Relaxed structures: Ta2CoAl3

Hydrostatic pressure was applied to Ta2CoAl3. The atoms and the lattice relaxed at each pressure.

Ta2CoAl3 (R-3m), relaxed in LDA (GPAW):
{"group": "R-3m", "cell": {"a": 5.018, "c": 11.617}, "sites": [["Al", "9d", 0, 0.5, 0.5], ["Co", "3a", 0, 0, 0], ["Ta", "6c", 0, 0, 0.3777]]}

Ta2CoAl3 (R-3m), relaxed in r2SCAN+rVV10 (VASP):
{"group": "R-3m", "cell": {"a": 5.054, "c": 11.764}, "sites": [["Al", "9d", 0, 0.5, 0.5], ["Co", "3a", 0, 0, 0], ["Ta", "6c", 0, 0, 0.3773]]}

Ta2CoAl3 (R-3m), at 2.5 GPa, relaxed in r2SCAN (our DFT code):
{"group": "R-3m", "cell": {"a": 5.038, "c": 11.739}, "sites": [["Al", "9d", 0, 0.5, 0.5], ["Co", "3a", 0, 0, 0], ["Ta", "6c", 0, 0, 0.3772]]}

Ta2CoAl3 (R-3m), at 2.5 GPa, relaxed in PBEsol (our DFT code):
{"group": "R-3m", "cell": {"a": 5.029, "c": 11.677}, "sites": [["Al", "9d", 0, 0.5, 0.5], ["Co", "3a", 0, 0, 0], ["Ta", "6c", 0, 0, 0.3775]]}

Ta2CoAl3 (R-3m), at 2.5 GPa, relaxed in BEEF-vdW (VASP):
{"group": "R-3m", "cell": {"a": 5.068, "c": 11.811}, "sites": [["Al", "9d", 0, 0.5, 0.5], ["Co", "3a", 0, 0, 0], ["Ta", "6c", 0, 0, 0.3773]]}

Ta2CoAl3 (R-3m), at 2.5 GPa, relaxed in LDA (GPAW):
{"group": "R-3m", "cell": {"a": 4.996, "c": 11.574}, "sites": [["Al", "9d", 0, 0.5, 0.5], ["Co", "3a", 0, 0, 0], ["Ta", "6c", 0, 0, 0.3776]]}

Ta2CoAl3 (R-3m), at 2.5 GPa, relaxed in r2SCAN+rVV10 (VASP):
{"group": "R-3m", "cell": {"a": 5.032, "c": 11.718}, "sites": [["Al", "9d", 0, 0.5, 0.5], ["Co", "3a", 0, 0, 0], ["Ta", "6c", 0, 0, 0.3772]]}

Ta2CoAl3 (R-3m), at 2.5 GPa, relaxed in HSE06 (our DFT code):
{"group": "R-3m", "cell": {"a": 5.038, "c": 11.7}, "sites": [["Al", "9d", 0, 0.5, 0.5], ["Co", "3a", 0, 0, 0], ["Ta", "6c", 0, 0, 0.3771]]}

Ta2CoAl3 (R-3m), at 5 GPa, relaxed in r2SCAN (our DFT code):
{"group": "R-3m", "cell": {"a": 5.017, "c": 11.695}, "sites": [["Al", "9d", 0, 0.5, 0.5], ["Co", "3a", 0, 0, 0], ["Ta", "6c", 0, 0, 0.3772]]}

Ta2CoAl3 (R-3m), at 5 GPa, relaxed in PBEsol (our DFT code):
{"group": "R-3m", "cell": {"a": 5.007, "c": 11.633}, "sites": [["Al", "9d", 0, 0.5, 0.5], ["Co", "3a", 0, 0, 0], ["Ta", "6c", 0, 0, 0.3774]]}

Ta2CoAl3 (R-3m), at 5 GPa, relaxed in BEEF-vdW (VASP):
{"group": "R-3m", "cell": {"a": 5.045, "c": 11.764}, "sites": [["Al", "9d", 0, 0.5, 0.5], ["Co", "3a", 0, 0, 0], ["Ta", "6c", 0, 0, 0.3772]]}

Ta2CoAl3 (R-3m), at 5 GPa, relaxed in LDA (GPAW):
{"group": "R-3m", "cell": {"a": 4.975, "c": 11.533}, "sites": [["Al", "9d", 0, 0.5, 0.5], ["Co", "3a", 0, 0, 0], ["Ta", "6c", 0, 0, 0.3775]]}

Ta2CoAl3 (R-3m), at 5 GPa, relaxed in r2SCAN+rVV10 (VASP):
{"group": "R-3m", "cell": {"a": 5.01, "c": 11.675}, "sites": [["Al", "9d", 0, 0.5, 0.5], ["Co", "3a", 0, 0, 0], ["Ta", "6c", 0, 0, 0.3772]]}

Ta2CoAl3 (R-3m), at 5 GPa, relaxed in HSE06 (our DFT code):
{"group": "R-3m", "cell": {"a": 5.017, "c": 11.657}, "sites": [["Al", "9d", 0, 0.5, 0.5], ["Co", "3a", 0, 0, 0], ["Ta", "6c", 0, 0, 0.377]]}

Ta2CoAl3 (R-3m), at 7.5 GPa, relaxed in r2SCAN (our DFT code):
{"group": "R-3m", "cell": {"a": 4.996, "c": 11.653}, "sites": [["Al", "9d", 0, 0.5, 0.5], ["Co", "3a", 0, 0, 0], ["Ta", "6c", 0, 0, 0.3771]]}

Ta2CoAl3 (R-3m), at 7.5 GPa, relaxed in PBEsol (our DFT code):
{"group": "R-3m", "cell": {"a": 4.986, "c": 11.591}, "sites": [["Al", "9d", 0, 0.5, 0.5], ["Co", "3a", 0, 0, 0], ["Ta", "6c", 0, 0, 0.3773]]}

Ta2CoAl3 (R-3m), at 7.5 GPa, relaxed in BEEF-vdW (VASP):
{"group": "R-3m", "cell": {"a": 5.023, "c": 11.72}, "sites": [["Al", "9d", 0, 0.5, 0.5], ["Co", "3a", 0, 0, 0], ["Ta", "6c", 0, 0, 0.3771]]}

Ta2CoAl3 (R-3m), at 7.5 GPa, relaxed in LDA (GPAW):
{"group": "R-3m", "cell": {"a": 4.955, "c": 11.493}, "sites": [["Al", "9d", 0, 0.5, 0.5], ["Co", "3a", 0, 0, 0], ["Ta", "6c", 0, 0, 0.3774]]}

Ta2CoAl3 (R-3m), at 7.5 GPa, relaxed in r2SCAN+rVV10 (VASP):
{"group": "R-3m", "cell": {"a": 4.99, "c": 11.634}, "sites": [["Al", "9d", 0, 0.5, 0.5], ["Co", "3a", 0, 0, 0], ["Ta", "6c", 0, 0, 0.3771]]}

Ta2CoAl3 (R-3m), at 7.5 GPa, relaxed in HSE06 (our DFT code):
{"group": "R-3m", "cell": {"a": 4.996, "c": 11.616}, "sites": [["Al", "9d", 0, 0.5, 0.5], ["Co", "3a", 0, 0, 0], ["Ta", "6c", 0, 0, 0.3769]]}

Ta2CoAl3 (R-3m), at 10 GPa, relaxed in r2SCAN (our DFT code):
{"group": "R-3m", "cell": {"a": 4.977, "c": 11.613}, "sites": [["Al", "9d", 0, 0.5, 0.5], ["Co", "3a", 0, 0, 0], ["Ta", "6c", 0, 0, 0.3771]]}

Ta2CoAl3 (R-3m), at 10 GPa, relaxed in PBEsol (our DFT code):
{"group": "R-3m", "cell": {"a": 4.966, "c": 11.551}, "sites": [["Al", "9d", 0, 0.5, 0.5], ["Co", "3a", 0, 0, 0], ["Ta", "6c", 0, 0, 0.3773]]}

Ta2CoAl3 (R-3m), at 10 GPa, relaxed in BEEF-vdW (VASP):
{"group": "R-3m", "cell": {"a": 5.002, "c": 11.677}, "sites": [["Al", "9d", 0, 0.5, 0.5], ["Co", "3a", 0, 0, 0], ["Ta", "6c", 0, 0, 0.3771]]}

Ta2CoAl3 (R-3m), at 10 GPa, relaxed in LDA (GPAW):
{"group": "R-3m", "cell": {"a": 4.936, "c": 11.455}, "sites": [["Al", "9d", 0, 0.5, 0.5], ["Co", "3a", 0, 0, 0], ["Ta", "6c", 0, 0, 0.3774]]}

Ta2CoAl3 (R-3m), at 10 GPa, relaxed in r2SCAN+rVV10 (VASP):
{"group": "R-3m", "cell": {"a": 4.971, "c": 11.594}, "sites": [["Al", "9d", 0, 0.5, 0.5], ["Co", "3a", 0, 0, 0], ["Ta", "6c", 0, 0, 0.3771]]}

Ta2CoAl3 (R-3m), at 10 GPa, relaxed in HSE06 (our DFT code):
{"group": "R-3m", "cell": {"a": 4.977, "c": 11.577}, "sites": [["Al", "9d", 0, 0.5, 0.5], ["Co", "3a", 0, 0, 0], ["Ta", "6c", 0, 0, 0.3769]]}
